Relaxed structures from a DFT study of the As vacancy at the Ga core of the 30° Shockley partial in GaAs (F-43m)

They can include metastable forms and reference structures, such as a clean host or a free molecule. Learned potentials proposed many of the starting structures, and made any amorphous part.

The defect in the dipole's cell (As287Ga288, charge +1), relaxed in r2SCAN:
575
Lattice="21.4436 -19.6645 0.9696 20.3312 19.6645 -0.8532 0 0 16.0337" pbc="T T T"
As 12.489 9.418 -0.338
Ga 28.721 10.215 -0.291
As 17.191 6.138 -0.175
As 24.151 6.115 -0.161
Ga 26.46 6.919 -0.221
As 19.486 9.396 -0.152
As 26.427 9.373 -0.214
Ga 14.829 10.208 -0.208
Ga 21.804 10.204 -0.154
As 14.861 12.669 -0.167
Ga 17.256 3.686 -0.118
Ga 19.512 6.942 -0.149
As 21.806 12.659 -0.111
Ga 17.196 13.478 -0.108
Ga 24.117 13.474 -0.146
As 24.143 15.929 -0.067
As 17.305 15.934 0.014
Ga 19.624 16.781 0.009
As 12.967 -0.454 0.142
Ga 15.21 0.42 0.053
Ga 12.984 -2.916 0.288
As 31.688 -3.637 0.355
Ga 10.727 -6.309 0.47
As 10.756 -3.899 0.478
As 8.39 -7.015 0.596
Ga 31.654 -6.1 0.566
Ga 6.105 -2.903 0.725
Ga 33.999 -2.807 0.913
As 6.146 -0.428 0.865
Ga 3.91 0.443 0.973
As 41.242 -0.42 1.11
Ga 38.957 0.421 1.177
As 4.224 2.885 1.209
As 34.179 -0.365 1.282
Ga 6.585 3.687 1.274
As 6.637 6.144 1.377
Ga 34.492 3.758 1.507
As 34.527 6.195 1.533
Ga 8.98 6.93 1.568
As 11.426 2.813 1.689
As 32.196 2.994 1.655
As 13.684 6.14 1.737
Ga 29.909 6.978 1.653
As 29.89 9.42 1.685
Ga 11.328 10.24 1.653
As 9.585 -0.623 1.766
Ga 27.702 3.618 1.782
Ga 13.74 3.682 1.805
As 27.633 6.089 1.756
Ga 16.014 6.947 1.819
Ga 22.989 6.933 1.844
As 15.999 9.403 1.809
As 22.959 9.386 1.845
Ga 25.27 10.195 1.798
As 25.262 12.646 1.838
As 30.068 -0.43 1.897
As 25.39 2.839 1.879
As 18.427 2.862 1.91
Ga 20.74 3.672 1.91
As 20.675 6.125 1.862
Ga 18.326 10.21 1.854
As 18.342 12.666 1.901
Ga 20.664 13.483 1.908
As 23.223 -0.426 2.022
Ga 25.529 0.388 1.963
As 20.73 15.939 2.005
Ga 23.042 16.772 1.973
As 16.27 -0.408 2.114
Ga 11.766 0.399 2.077
Ga 18.568 0.413 2.062
As 18.741 -16.782 2.213
Ga 21.052 -15.953 2.181
As 21.043 -3.686 2.179
Ga 16.4 -2.862 2.215
Ga 23.359 -2.875 2.165
As 21.108 -13.5 2.254
Ga 16.499 -12.665 2.313
Ga 23.428 -12.684 2.265
As 16.498 -10.217 2.335
As 23.446 -10.228 2.293
Ga 18.806 -9.403 2.293
Ga 25.77 -9.417 2.337
As 18.779 -6.951 2.276
As 25.764 -6.961 2.307
Ga 21.089 -6.138 2.258
As 14.111 -3.704 2.307
As 28.063 -3.693 2.254
Ga 30.382 -2.834 2.253
Ga 14.15 -6.158 2.352
Ga 28.094 -6.149 2.37
Ga 9.557 -3.012 2.41
Ga 32.178 0.656 2.352
As 30.446 -10.259 2.497
Ga 11.872 -9.447 2.462
As 11.857 -7.004 2.494
As 32.799 -6.955 2.602
Ga 7.233 -6.206 2.616
As 7.253 -3.761 2.674
Ga 35.135 -6.158 2.795
Ga 7.5 0.413 2.751
As 35.204 -3.698 2.881
Ga 37.559 -2.884 2.968
As 2.845 -0.426 2.983
Ga 0.565 0.424 3.045
As 37.8 -0.431 3.155
Ga 35.519 0.373 3.248
As 7.799 2.828 3.266
As 35.623 2.86 3.455
Ga 10.171 3.59 3.617
As 10.163 6.076 3.606
Ga 33.377 6.994 3.555
Ga 31.086 3.847 3.667
As 31.051 6.259 3.666
Ga 12.491 6.935 3.722
As 12.491 9.408 3.687
Ga 28.737 10.214 3.71
As 28.845 2.853 3.803
As 17.185 6.132 3.839
As 24.16 6.117 3.838
Ga 26.469 6.929 3.765
As 26.435 9.383 3.783
Ga 14.823 10.221 3.803
As 14.844 12.686 3.845
Ga 28.906 0.378 3.906
As 14.92 2.868 3.857
As 21.916 2.852 3.917
Ga 17.249 3.677 3.898
Ga 24.22 3.665 3.878
Ga 19.509 6.939 3.863
As 19.486 9.394 3.86
Ga 21.806 10.205 3.857
As 21.815 12.663 3.9
Ga 17.178 13.488 3.908
Ga 24.132 13.48 3.864
As 24.19 15.94 3.944
As 26.624 -0.426 4.018
Ga 22.056 0.403 4.015
As 17.237 15.945 4.004
Ga 19.569 16.778 4.013
As 19.762 -0.415 4.052
Ga 15.051 0.421 4.091
As 22.192 -16.78 4.178
Ga 17.585 -15.957 4.232
Ga 24.52 -15.951 4.19
As 17.57 -3.687 4.212
As 24.525 -3.695 4.198
Ga 19.869 -2.867 4.17
Ga 26.84 -2.867 4.207
As 12.73 -0.432 4.201
As 17.641 -13.501 4.298
As 24.586 -13.496 4.273
Ga 19.951 -12.68 4.266
Ga 26.917 -12.685 4.339
As 19.962 -10.225 4.293
Ga 22.278 -9.411 4.291
As 15.321 -6.962 4.341
As 22.259 -6.956 4.269
Ga 17.623 -6.139 4.28
Ga 24.579 -6.148 4.29
Ga 12.938 -2.882 4.301
As 13.046 -10.238 4.435
As 26.948 -10.223 4.357
Ga 15.345 -9.409 4.351
As 29.293 -6.936 4.414
As 31.67 -3.59 4.366
Ga 29.282 -9.41 4.472
Ga 10.669 -6.145 4.486
Ga 31.62 -6.072 4.546
As 10.637 -3.664 4.502
As 8.384 -7.002 4.602
Ga 6.177 -2.905 4.73
As 6.424 -0.44 4.823
Ga 32.255 0.657 4.832
Ga 34.041 -2.841 4.879
Ga 4.101 0.417 4.944
As 41.165 -0.423 5.135
Ga 38.882 0.421 5.206
As 4.255 2.874 5.208
As 34.375 -0.425 5.269
Ga 6.602 3.679 5.267
As 6.647 6.141 5.373
Ga 34.512 3.762 5.472
As 34.535 6.199 5.537
As 32.231 2.976 5.617
Ga 8.985 6.934 5.569
As 11.385 2.794 5.723
Ga 29.904 7.003 5.696
As 29.889 9.439 5.709
Ga 11.321 10.267 5.661
Ga 13.718 3.669 5.832
Ga 27.656 3.7 5.774
As 13.666 6.14 5.767
As 27.614 6.146 5.773
Ga 16.004 6.945 5.83
Ga 22.997 6.927 5.848
As 15.987 9.405 5.82
Ga 25.275 10.181 5.807
As 30.224 -0.339 5.887
As 18.438 2.86 5.915
As 25.369 2.858 5.892
Ga 20.75 3.669 5.917
As 20.683 6.121 5.868
As 22.963 9.379 5.851
Ga 18.319 10.21 5.863
As 25.261 12.633 5.851
As 18.331 12.668 5.908
Ga 20.658 13.484 5.913
As 23.179 -0.422 6.05
Ga 18.592 0.411 6.033
Ga 25.463 0.408 5.999
As 20.719 15.941 5.992
Ga 23.039 16.779 5.962
As 16.3 -0.415 6.059
As 18.724 -16.782 6.221
Ga 21.04 -15.951 6.191
As 21.02 -3.688 6.191
Ga 16.408 -2.868 6.208
Ga 23.322 -2.87 6.168
Ga 30.366 -2.765 6.236
As 21.103 -13.497 6.263
Ga 16.504 -12.661 6.316
Ga 23.423 -12.676 6.275
As 16.5 -10.214 6.347
As 23.446 -10.22 6.3
Ga 18.808 -9.402 6.302
Ga 25.772 -9.41 6.347
As 18.78 -6.951 6.287
As 25.765 -6.95 6.313
Ga 14.157 -6.159 6.346
Ga 21.091 -6.14 6.266
As 14.117 -3.706 6.285
As 28.053 -3.663 6.254
Ga 11.626 0.39 6.276
Ga 11.874 -9.442 6.438
As 11.862 -7.002 6.437
Ga 28.091 -6.127 6.38
As 30.447 -10.254 6.504
As 32.775 -6.92 6.606
Ga 7.23 -6.222 6.635
Ga 9.526 -3.01 6.628
As 7.231 -3.78 6.721
Ga 35.117 -6.147 6.815
As 35.166 -3.683 6.918
As 2.881 -0.418 6.92
Ga 37.524 -2.869 6.981
Ga 0.595 0.424 6.995
Ga 7.356 0.437 6.953
As 37.72 -0.411 7.204
As 9.519 -0.616 7.258
Ga 35.435 0.466 7.302
As 7.763 2.858 7.295
As 35.607 2.916 7.467
Ga 10.151 3.614 7.641
Ga 31.089 3.733 7.65
As 10.153 6.097 7.619
Ga 33.372 7.001 7.558
As 31.072 6.182 7.666
Ga 12.473 6.98 7.744
As 12.46 9.475 7.726
Ga 28.725 10.215 7.729
Ga 28.941 0.511 7.792
As 28.798 2.933 7.79
As 17.195 6.137 7.842
Ga 26.459 6.925 7.801
As 26.429 9.377 7.805
Ga 14.813 10.23 7.814
As 14.947 2.861 7.859
As 21.912 2.85 7.936
Ga 17.261 3.686 7.9
Ga 24.216 3.667 7.9
As 24.152 6.117 7.857
Ga 19.517 6.94 7.868
As 19.489 9.394 7.864
Ga 21.808 10.202 7.863
As 14.823 12.694 7.864
As 21.808 12.657 7.904
Ga 17.169 13.488 7.918
Ga 24.12 13.469 7.87
As 24.145 15.925 7.947
As 26.672 -0.397 7.989
Ga 22.018 0.399 8.045
As 17.248 15.946 7.992
Ga 19.589 16.783 8.015
As 19.718 -0.414 8.075
Ga 15.214 0.42 8.071
As 22.2 -16.781 8.175
Ga 24.529 -15.953 8.187
Ga 17.588 -15.948 8.243
As 17.555 -3.682 8.227
As 24.485 -3.692 8.195
Ga 19.859 -2.865 8.188
Ga 26.774 -2.845 8.169
As 12.97 -0.453 8.161
As 17.641 -13.494 8.308
As 24.589 -13.498 8.273
Ga 19.952 -12.678 8.276
Ga 26.923 -12.693 8.34
As 19.964 -10.223 8.302
Ga 22.28 -9.41 8.301
As 22.26 -6.955 8.278
Ga 17.613 -6.136 8.289
Ga 24.579 -6.147 8.297
Ga 12.988 -2.915 8.306
As 13.026 -10.217 8.443
As 26.946 -10.228 8.364
Ga 15.335 -9.408 8.359
As 15.308 -6.957 8.352
As 29.283 -6.933 8.42
As 31.657 -3.586 8.372
Ga 29.276 -9.41 8.478
Ga 10.729 -6.307 8.488
As 10.759 -3.897 8.496
As 8.393 -7.015 8.615
Ga 31.607 -6.075 8.586
Ga 6.106 -2.903 8.74
Ga 33.999 -2.746 8.899
As 6.146 -0.428 8.881
Ga 3.911 0.445 8.989
As 41.238 -0.42 9.121
Ga 38.955 0.423 9.173
As 4.227 2.888 9.226
As 34.199 -0.329 9.278
Ga 6.588 3.694 9.291
As 6.64 6.154 9.394
Ga 34.491 3.762 9.502
As 34.526 6.198 9.544
Ga 8.984 6.946 9.586
As 11.428 2.815 9.706
As 32.193 3 9.67
Ga 29.911 6.983 9.684
As 29.892 9.424 9.71
Ga 11.282 10.372 9.714
Ga 29.995 -2.643 9.781
As 9.587 -0.622 9.784
Ga 13.741 3.686 9.821
As 13.686 6.146 9.752
As 27.625 6.121 9.799
Ga 16.017 6.951 9.832
As 15.998 9.409 9.819
Ga 25.273 10.192 9.82
As 30.006 -0.271 9.857
As 18.432 2.859 9.927
As 25.379 2.853 9.911
Ga 20.744 3.67 9.931
Ga 27.679 3.663 9.852
As 20.68 6.122 9.879
Ga 22.993 6.931 9.865
As 22.963 9.384 9.862
Ga 18.326 10.212 9.867
As 25.265 12.645 9.856
As 18.341 12.671 9.91
Ga 20.664 13.485 9.919
As 23.209 -0.422 10.05
Ga 25.505 0.404 9.998
As 20.72 15.942 10.004
Ga 23.037 16.774 9.98
As 16.275 -0.412 10.131
Ga 11.768 0.4 10.095
Ga 18.572 0.41 10.082
As 18.739 -16.781 10.221
Ga 21.052 -15.953 10.193
As 21.032 -3.686 10.203
As 27.911 -3.709 10.247
Ga 16.405 -2.865 10.233
Ga 23.341 -2.87 10.201
As 21.107 -13.499 10.27
Ga 16.5 -12.664 10.325
Ga 23.427 -12.684 10.282
As 23.443 -10.228 10.309
Ga 18.807 -9.403 10.308
As 18.78 -6.952 10.29
As 25.75 -6.961 10.325
Ga 21.09 -6.139 10.273
As 14.114 -3.704 10.325
Ga 32.204 0.656 10.342
As 16.498 -10.216 10.351
Ga 25.766 -9.419 10.356
Ga 14.152 -6.158 10.37
Ga 28.082 -6.174 10.402
Ga 9.559 -3.011 10.427
As 30.442 -10.234 10.519
Ga 11.874 -9.445 10.483
As 11.859 -7.002 10.513
Ga 7.236 -6.206 10.633
As 32.675 -6.752 10.746
As 7.255 -3.76 10.69
Ga 35.078 -6.16 10.835
Ga 7.5 0.416 10.767
As 35.171 -3.688 10.884
Ga 37.577 -2.868 10.98
As 2.842 -0.425 10.997
Ga 0.561 0.426 11.058
As 37.816 -0.42 11.168
Ga 35.553 0.419 11.229
As 7.799 2.831 11.282
As 35.629 2.887 11.459
Ga 10.171 3.594 11.632
As 10.163 6.082 11.62
Ga 33.377 6.983 11.574
Ga 31.09 3.824 11.699
As 31.053 6.241 11.691
Ga 12.487 6.949 11.726
As 12.486 9.433 11.688
Ga 28.736 10.215 11.733
As 28.853 2.824 11.838
Ga 26.467 6.934 11.81
As 26.433 9.387 11.813
Ga 14.825 10.222 11.813
As 14.851 12.688 11.849
As 14.924 2.861 11.867
As 21.915 2.852 11.944
Ga 17.251 3.675 11.912
Ga 24.218 3.666 11.914
As 17.188 6.129 11.85
As 24.159 6.119 11.866
Ga 19.511 6.938 11.878
As 19.489 9.394 11.871
Ga 21.808 10.207 11.871
As 21.818 12.664 11.91
Ga 17.187 13.489 11.919
Ga 24.134 13.482 11.878
As 26.618 -0.43 12.044
Ga 28.913 0.331 11.974
Ga 22.056 0.402 12.05
As 17.256 15.948 12.015
As 24.188 15.942 11.953
Ga 19.586 16.781 12.023
As 19.762 -0.417 12.076
Ga 15.054 0.415 12.105
As 22.191 -16.779 12.192
Ga 17.596 -15.949 12.243
Ga 24.52 -15.949 12.205
As 17.571 -3.689 12.234
As 24.518 -3.701 12.228
Ga 19.871 -2.869 12.199
As 12.731 -0.433 12.217
As 17.642 -13.496 12.314
As 24.586 -13.495 12.29
Ga 19.952 -12.679 12.282
As 19.959 -10.225 12.31
Ga 22.275 -9.413 12.31
As 22.25 -6.959 12.287
Ga 24.568 -6.154 12.316
Ga 17.624 -6.142 12.297
Ga 12.938 -2.883 12.318
Ga 26.829 -2.866 12.288
Ga 26.918 -12.68 12.356
As 26.946 -10.217 12.377
Ga 15.345 -9.414 12.368
As 15.322 -6.966 12.358
As 13.046 -10.247 12.454
Ga 29.282 -9.394 12.495
As 29.281 -6.916 12.45
Ga 10.669 -6.145 12.505
As 10.637 -3.665 12.519
As 8.383 -7 12.622
Ga 6.175 -2.904 12.742
Ga 31.472 -5.7 12.774
As 6.422 -0.439 12.838
Ga 32.206 0.578 12.821
Ga 34.624 -2.692 13.012
Ga 4.099 0.418 12.959
As 41.167 -0.42 13.153
Ga 38.887 0.429 13.23
As 4.254 2.875 13.224
As 34.431 -0.335 13.291
Ga 6.601 3.68 13.283
As 6.648 6.142 13.389
Ga 34.506 3.732 13.496
As 32.232 2.906 13.635
As 34.528 6.175 13.556
Ga 8.986 6.937 13.585
As 11.384 2.791 13.736
Ga 29.903 6.992 13.718
As 29.888 9.43 13.727
Ga 11.321 10.273 13.662
As 30.303 -0.662 13.8
Ga 13.72 3.66 13.836
Ga 27.682 3.652 13.824
As 13.672 6.126 13.76
As 27.623 6.112 13.803
Ga 16.006 6.939 13.839
As 15.995 9.399 13.826
Ga 25.27 10.188 13.829
As 25.379 2.845 13.919
As 18.434 2.86 13.933
Ga 20.745 3.671 13.938
As 20.679 6.123 13.886
Ga 22.992 6.93 13.87
As 22.959 9.383 13.87
Ga 18.324 10.206 13.873
As 25.258 12.639 13.87
As 18.346 12.664 13.914
Ga 20.668 13.486 13.924
Ga 30.614 -3.293 14.016
Ga 25.481 0.393 14.044
As 20.729 15.943 14.005
Ga 23.045 16.78 13.975
As 16.298 -0.418 14.077
As 23.191 -0.429 14.078
Ga 18.589 0.41 14.054
As 18.722 -16.776 14.239
Ga 21.041 -15.953 14.207
As 21.032 -3.689 14.218
Ga 16.405 -2.87 14.227
Ga 23.343 -2.879 14.214
As 21.1 -13.5 14.28
Ga 16.499 -12.673 14.335
Ga 23.419 -12.682 14.293
As 23.437 -10.23 14.319
Ga 18.804 -9.407 14.321
As 18.777 -6.954 14.306
As 25.729 -6.975 14.342
Ga 21.088 -6.142 14.288
As 14.115 -3.71 14.303
As 28.116 -3.708 14.261
Ga 11.624 0.388 14.29
As 16.496 -10.223 14.365
Ga 25.76 -9.426 14.369
Ga 14.156 -6.163 14.363
Ga 28.036 -6.156 14.401
As 30.448 -10.25 14.521
Ga 11.873 -9.45 14.456
As 11.861 -7.008 14.454
As 32.778 -6.91 14.6
Ga 9.523 -3.01 14.644
Ga 7.228 -6.219 14.652
As 7.226 -3.778 14.736
Ga 35.129 -6.193 14.827
As 2.881 -0.417 14.936
As 35.301 -3.732 15.04
Ga 37.636 -2.867 15.04
Ga 0.596 0.425 15.017
Ga 7.354 0.435 14.969
As 37.733 -0.407 15.233
As 9.518 -0.616 15.274
As 7.76 2.855 15.311
Ga 35.449 0.478 15.39
As 35.614 2.924 15.502
As 10.154 6.088 15.632
Ga 33.367 6.983 15.578
Ga 10.148 3.608 15.655
Ga 31.088 3.695 15.663
As 31.07 6.152 15.677
Ga 12.486 6.942 15.738
Ga 29.07 0.281 15.8
As 28.849 2.769 15.786
As 14.943 2.86 15.873
Ga 24.216 3.663 15.916
As 26.723 -0.441 16.004
As 21.91 2.849 15.952
As 19.718 -0.415 16.093
Ga 22.02 0.397 16.063
As 22.199 -16.781 16.193
Ga 24.528 -15.954 16.204
As 17.554 -3.683 16.245
As 24.556 -3.696 16.219
Ga 19.858 -2.866 16.207
Ga 26.891 -2.882 16.229
Ga 17.595 -15.946 16.268
As 17.641 -13.494 16.328
As 24.589 -13.5 16.29
Ga 19.952 -12.678 16.294
As 19.963 -10.224 16.321
Ga 22.278 -9.411 16.321
As 22.255 -6.957 16.3
Ga 17.61 -6.138 16.308
Ga 24.571 -6.147 16.327
Ga 26.923 -12.696 16.358
As 26.949 -10.233 16.382
Ga 15.331 -9.415 16.377
As 15.305 -6.962 16.369
As 29.298 -6.936 16.431
As 13.024 -10.231 16.46
Ga 29.279 -9.405 16.498
